Relaxed crystal structures

ReAl12 (Im-3), relaxed in r2SCAN:
{"group": "Im-3", "cell": {"a": 7.476}, "sites": [["Re", "2a", 0, 0, 0], ["Al", "24g", 0, 0.1882, 0.3071]]}

MgHg12 (Im-3), relaxed in r2SCAN:
{"group": "Im-3", "cell": {"a": 8.652}, "sites": [["Mg", "2a", 0, 0, 0], ["Hg", "24g", 0, 0.177, 0.3188]]}

MgHg12 (Im-3), relaxed in PBEsol:
{"group": "Im-3", "cell": {"a": 8.426}, "sites": [["Mg", "2a", 0, 0, 0], ["Hg", "24g", 0, 0.1796, 0.3179]]}

Tl12Sb (Im-3), relaxed in r2SCAN:
{"group": "Im-3", "cell": {"a": 9.307}, "sites": [["Tl", "24g", 0, 0.1804, 0.3153], ["Sb", "2a", 0, 0, 0]]}

MnAl12 (Im-3), relaxed in r2SCAN:
{"group": "Im-3", "cell": {"a": 7.453}, "sites": [["Mn", "2a", 0, 0, 0], ["Al", "24g", 0, 0.1875, 0.304]]}

WAl12 (Im-3), relaxed in r2SCAN:
{"group": "Im-3", "cell": {"a": 7.532}, "sites": [["W", "2a", 0, 0, 0], ["Al", "24g", 0, 0.1875, 0.3068]]}

MoAl12 (Im-3), relaxed in r2SCAN:
{"group": "Im-3", "cell": {"a": 7.53}, "sites": [["Mo", "2a", 0, 0, 0], ["Al", "24g", 0, 0.1871, 0.3071]]}

VPd12 (Im-3), relaxed in r2SCAN:
{"group": "Im-3", "cell": {"a": 7.341}, "sites": [["V", "2a", 0, 0, 0], ["Pd", "24g", 0, 0.1827, 0.3067]]}

Hg12Sb (Im-3), relaxed in r2SCAN:
{"group": "Im-3", "cell": {"a": 8.785}, "sites": [["Hg", "24g", 0, 0.1847, 0.3229], ["Sb", "2a", 0, 0, 0]]}

AgHg12 (Im-3), relaxed in r2SCAN:
{"group": "Im-3", "cell": {"a": 8.682}, "sites": [["Ag", "2a", 0, 0, 0], ["Hg", "24g", 0, 0.1795, 0.3154]]}

NaHg12 (Im-3), relaxed in r2SCAN:
{"group": "Im-3", "cell": {"a": 8.823}, "sites": [["Na", "2a", 0, 0, 0], ["Hg", "24g", 0, 0.1791, 0.3196]]}

KHg12 (Im-3), relaxed in r2SCAN:
{"group": "Im-3", "cell": {"a": 9.063}, "sites": [["K", "2a", 0, 0, 0], ["Hg", "24g", 0, 0.1825, 0.3261]]}

Rb12Na (Im-3), relaxed in r2SCAN:
{"group": "Im-3", "cell": {"a": 13.302}, "sites": [["Rb", "24g", 0, 0.1753, 0.3111], ["Na", "2a", 0, 0, 0]]}

Na12Hg (Im-3), relaxed in r2SCAN:
{"group": "Im-3", "cell": {"a": 9.666}, "sites": [["Na", "24g", 0, 0.174, 0.3066], ["Hg", "2a", 0, 0, 0]]}
